Relaxed structures: F-43m ZnS(110) on P213 FeSi(110)

4 cells of ZnS(110) on 3 of FeSi(110), with [1-10] along [1-11]; the film is strained by +0.3% and +0.3% in the plane and −0.1% along its normal. The learned potential PET-MAD placed the film on the substrate, for up to three pairs of terminations. DFT then relaxed up to 6 Å on each side of the interface, with the rest of the substrate held and the rest of the film rigid, and the same atoms of each slab alone.

The interface (96 Fe, 40 S, 96 Si and 40 Zn atoms), relaxed in r2SCAN+rVV10:
272
Lattice="4.3987 6.2207 0 -8.7973 6.2207 0 0 0 56" pbc="T T F"
Si -6.142 6.091 6.555
Si -1.744 6.091 6.555
Si 2.655 6.091 6.555
Si -2.653 3.682 7.149
Si 1.746 3.682 7.149
Fe -3.933 5.555 7.129
Fe 0.466 5.555 7.129
Si -2.653 9.903 7.149
Fe -3.933 11.775 7.129
Fe -0.473 3.19 7.78
Fe -4.872 9.41 7.78
Fe -0.473 9.41 7.78
Fe -7.068 7.746 7.94
Fe -2.67 7.746 7.94
Fe 1.729 7.746 7.94
Si -0.42 1.023 8.465
Si -4.818 7.244 8.465
Si -0.42 7.244 8.465
Fe -6.097 5.338 8.688
Fe -1.699 5.338 8.688
Fe 2.7 5.338 8.688
Si -3.991 4.687 9.216
Si 0.408 4.687 9.216
Si -3.991 10.908 9.216
Si -1.794 3.083 9.588
Si -6.192 9.303 9.588
Si -1.793 9.303 9.588
Fe 0.481 2.402 10.155
Si -6.997 6.806 10.161
Si -2.598 6.806 10.161
Si 1.801 6.806 10.161
Fe -3.917 8.622 10.155
Fe 0.481 8.622 10.155
Fe -4.89 6.226 10.871
Fe -0.491 6.226 10.871
Fe 3.907 6.226 10.871
Fe -2.691 4.657 11.037
Fe 1.708 4.657 11.037
Fe -2.691 10.878 11.037
Fe -1.706 2.252 11.713
Si -4.803 4.094 11.717
Si -0.405 4.094 11.717
Fe -6.105 8.473 11.713
Fe -1.706 8.473 11.713
Si -4.803 10.314 11.717
Si 0.401 1.555 12.278
Si -3.997 7.776 12.278
Si 0.401 7.776 12.278
Si -6.197 6.221 12.698
Si -1.798 6.221 12.698
Si 2.601 6.221 12.698
Si -2.601 3.678 13.265
Si 1.798 3.678 13.265
Fe -3.902 5.518 13.265
Fe 0.497 5.518 13.265
Si -2.601 9.899 13.265
Fe -3.902 11.739 13.265
Fe -0.497 3.11 13.967
Fe -4.895 9.331 13.967
Fe -0.497 9.331 13.967
Fe -7.095 7.776 14.118
Fe -2.696 7.776 14.118
Fe 1.703 7.776 14.118
Si -0.401 0.988 14.82
Fe -6.101 5.368 14.82
Fe -1.703 5.368 14.82
Fe 2.696 5.368 14.82
Si -4.8 7.208 14.82
Si -0.401 7.208 14.82
Si -3.997 4.665 15.388
Si 0.401 4.665 15.388
Si -3.997 10.886 15.388
Si -1.798 3.11 15.808
Si -6.197 9.331 15.808
Si -1.798 9.331 15.808
Fe 0.497 2.408 16.375
Si -6.999 6.788 16.375
Si -2.601 6.788 16.375
Si 1.798 6.788 16.375
Fe -3.902 8.629 16.375
Fe 0.497 8.629 16.375
Fe -4.895 6.221 17.078
Fe -0.497 6.221 17.078
Fe 3.902 6.221 17.078
Fe -2.696 4.665 17.228
Fe 1.703 4.665 17.228
Fe -2.696 10.886 17.228
Fe -1.703 2.257 17.931
Si -4.8 4.098 17.931
Si -0.401 4.098 17.931
Fe -6.101 8.478 17.931
Fe -1.703 8.478 17.931
Si -4.8 10.319 17.931
Si 0.401 1.555 18.498
Si -3.997 7.776 18.498
Si 0.401 7.776 18.498
Si -6.197 6.221 18.918
Si -1.798 6.221 18.918
Si 2.601 6.221 18.918
Si -2.601 3.678 19.486
Si 1.798 3.678 19.486
Fe -3.902 5.518 19.486
Fe 0.497 5.518 19.486
Si -2.601 9.899 19.486
Fe -3.902 11.739 19.486
Fe -0.497 3.11 20.188
Fe -4.895 9.331 20.188
Fe -0.497 9.331 20.188
Fe -7.095 7.776 20.339
Fe -2.696 7.776 20.339
Fe 1.703 7.776 20.339
Si -0.401 0.988 21.041
Fe -6.101 5.368 21.041
Fe -1.703 5.368 21.041
Fe 2.696 5.368 21.041
Si -4.8 7.208 21.041
Si -0.401 7.208 21.041
Si -3.997 4.665 21.609
Si 0.401 4.665 21.609
Si -3.997 10.886 21.609
Si -1.798 3.11 22.029
Si -6.197 9.331 22.029
Si -1.798 9.331 22.029
Fe 0.497 2.408 22.596
Si -6.999 6.788 22.596
Si -2.601 6.788 22.596
Si 1.798 6.788 22.596
Fe -3.902 8.629 22.596
Fe 0.497 8.629 22.596
Fe -4.895 6.221 23.298
Fe -0.497 6.221 23.298
Fe 3.902 6.221 23.298
Fe -2.696 4.665 23.449
Fe 1.703 4.665 23.449
Fe -2.696 10.886 23.449
Fe -1.703 2.257 24.151
Si -4.8 4.098 24.151
Si -0.401 4.098 24.151
Fe -6.101 8.478 24.151
Fe -1.703 8.478 24.151
Si -4.8 10.319 24.151
Si 0.401 1.555 24.719
Si -3.997 7.776 24.719
Si 0.401 7.776 24.719
Si -6.197 6.221 25.139
Si -1.798 6.221 25.139
Si 2.601 6.221 25.139
Si -2.607 3.678 25.709
Si 1.791 3.676 25.709
Fe -3.906 5.521 25.693
Fe 0.494 5.518 25.697
Si -2.599 9.903 25.718
Fe -3.903 11.739 25.697
Fe -0.497 3.109 26.393
Fe -4.886 9.34 26.397
Fe -0.493 9.332 26.41
Fe -2.693 7.774 26.549
Fe -7.088 7.772 26.554
Fe 1.703 7.773 26.563
Fe -1.717 5.349 27.232
Fe -6.115 5.373 27.241
Fe 2.684 5.353 27.236
Si -0.388 0.965 27.267
Si -4.79 7.195 27.272
Si -0.405 7.195 27.275
Si -3.988 4.705 27.827
Si 0.415 4.683 27.839
Si -3.992 10.927 27.858
Si -1.797 3.092 28.227
Si -6.19 9.319 28.211
Si -1.79 9.335 28.245
Fe 0.483 2.432 28.775
Si 1.776 6.764 28.827
Fe -3.869 8.655 28.77
Fe 0.482 8.654 28.829
Si -6.997 6.791 28.919
Si -2.613 6.77 28.852
Fe -0.477 6.233 29.451
Fe -4.863 6.266 29.474
Fe 3.876 6.255 29.472
Fe -2.659 4.613 29.653
Fe 1.789 4.613 29.671
Fe -2.66 10.863 29.664
Si -4.844 4.16 30.23
Si -0.292 4.12 30.276
Fe -1.769 2.366 30.437
Fe -1.752 8.455 30.446
Fe -6.051 8.559 30.35
Si -4.749 10.442 30.524
Si 0.308 1.548 30.828
Si 0.498 7.61 30.865
Si -3.991 7.819 30.867
Zn -1.961 6.135 31.463
S -2.824 3.868 31.847
Zn 2.767 6.628 31.887
Zn -2.312 10.26 32.033
Zn 1.542 4.024 32.156
S -6.999 7.872 32.338
S -0.861 7.845 32.605
S -5.042 10.904 32.754
Zn -1.887 3.629 34.122
S 0.28 4.488 34.129
S -4.017 7.51 34.129
S 2.485 7.547 34.185
S -6.334 4.509 34.255
Zn -6.175 6.806 34.337
Zn 0.343 6.778 34.406
Zn -4.059 9.749 34.524
S -2.976 4.433 36.038
Zn -5.16 3.664 36.102
Zn 1.333 3.675 36.07
Zn -3.058 6.766 36.071
Zn 3.578 6.787 36.082
S -7.433 7.579 36.112
S -0.862 7.572 36.17
S -5.283 10.688 36.209
Zn -1.913 3.666 38.004
S 0.281 4.446 38.003
Zn -6.312 6.776 38.004
Zn 0.286 6.776 38.004
S -4.117 7.556 38.003
S 2.481 7.556 38.003
Zn -4.113 9.886 38.004
S -1.918 10.667 38.003
Zn 1.386 3.666 39.901
S -3.018 4.446 39.899
Zn -3.013 6.776 39.901
Zn 3.585 6.776 39.901
S -7.416 7.556 39.899
S -0.818 7.556 39.899
Zn -0.814 9.886 39.901
S -5.217 10.667 39.899
Zn -1.913 3.666 41.797
S 0.281 4.446 41.795
Zn -6.312 6.776 41.797
Zn 0.286 6.776 41.797
S -4.117 7.556 41.795
S 2.481 7.556 41.795
Zn -4.113 9.886 41.797
S -1.918 10.667 41.795
Zn 1.386 3.666 43.693
S -3.018 4.446 43.692
Zn -3.013 6.776 43.693
Zn 3.585 6.776 43.693
S -7.416 7.556 43.692
S -0.818 7.556 43.692
Zn -0.814 9.886 43.693
S -5.217 10.667 43.692
Zn -1.905 3.663 45.56
S 0.297 4.439 45.606
Zn -6.304 6.773 45.56
Zn 0.294 6.773 45.56
S -4.102 7.549 45.606
S 2.496 7.549 45.606
Zn -4.104 9.884 45.56
S -1.902 10.659 45.606
S -3.015 4.449 47.464
S -7.414 7.559 47.464
S -0.816 7.559 47.464
S -5.214 10.669 47.464
Zn 1.384 3.671 47.561
Zn -3.014 6.782 47.561
Zn 3.584 6.781 47.561
Zn -0.815 9.892 47.561
Zn -1.602 3.445 48.933
Zn -6.001 6.555 48.933
Zn 0.597 6.555 48.933
Zn -3.802 9.665 48.933
S 0.355 4.394 49.493
S -4.043 7.504 49.493
S 2.555 7.504 49.493
S -1.844 10.614 49.493

The strained slab of F-43m ZnS(110) alone (40 S and 40 Zn atoms), relaxed in r2SCAN+rVV10:
80
Lattice="4.3987 6.2207 0 -8.7973 6.2207 0 0 0 30.72" pbc="T T F"
S -2.928 4.379 6.713
S -7.328 7.49 6.715
S -0.73 7.488 6.714
S -5.128 10.597 6.714
Zn 1.712 3.429 7.275
Zn -2.686 6.539 7.277
Zn 3.912 6.538 7.277
Zn -0.488 9.649 7.273
Zn -1.901 3.654 8.649
Zn -6.3 6.764 8.648
Zn 0.298 6.765 8.649
Zn -4.1 9.875 8.649
S 0.298 4.433 8.747
S -4.101 7.541 8.748
S 2.497 7.542 8.749
S -1.901 10.652 8.748
Zn 1.41 3.645 10.647
S -2.987 4.422 10.606
Zn -2.987 6.756 10.648
Zn 3.609 6.755 10.648
S -7.387 7.531 10.605
S -0.787 7.531 10.605
Zn -0.789 9.865 10.648
S -5.187 10.641 10.605
Zn -1.9 3.651 12.518
S 0.294 4.431 12.516
Zn -6.299 6.761 12.518
Zn 0.299 6.761 12.518
S -4.104 7.542 12.516
S 2.494 7.542 12.516
Zn -4.1 9.872 12.518
S -1.905 10.652 12.516
Zn 1.399 3.651 14.414
S -3.005 4.431 14.412
Zn -3 6.761 14.414
Zn 3.598 6.761 14.414
S -7.403 7.542 14.412
S -0.805 7.542 14.412
Zn -0.801 9.872 14.414
S -5.204 10.652 14.412
Zn -1.9 3.651 16.31
S 0.294 4.431 16.309
Zn -6.299 6.761 16.31
Zn 0.299 6.761 16.31
S -4.104 7.542 16.309
S 2.494 7.542 16.309
Zn -4.1 9.872 16.31
S -1.905 10.652 16.309
Zn 1.399 3.651 18.206
S -3.005 4.431 18.205
Zn -3 6.761 18.206
Zn 3.598 6.761 18.206
S -7.403 7.542 18.205
S -0.805 7.542 18.205
Zn -0.801 9.872 18.206
S -5.204 10.652 18.205
Zn -1.892 3.648 20.074
S 0.31 4.424 20.119
Zn -6.291 6.759 20.074
Zn 0.307 6.759 20.074
S -4.089 7.535 20.119
S 2.509 7.535 20.119
Zn -4.091 9.869 20.074
S -1.889 10.645 20.119
S -3.002 4.434 21.977
S -7.401 7.544 21.977
S -0.803 7.544 21.977
S -5.201 10.655 21.977
Zn 1.397 3.656 22.074
Zn -3.001 6.767 22.074
Zn 3.597 6.767 22.074
Zn -0.802 9.877 22.074
Zn -1.589 3.43 23.446
Zn -5.988 6.541 23.446
Zn 0.61 6.541 23.446
Zn -3.789 9.651 23.446
S 0.368 4.379 24.007
S -4.03 7.489 24.007
S 2.568 7.489 24.007
S -1.831 10.6 24.007
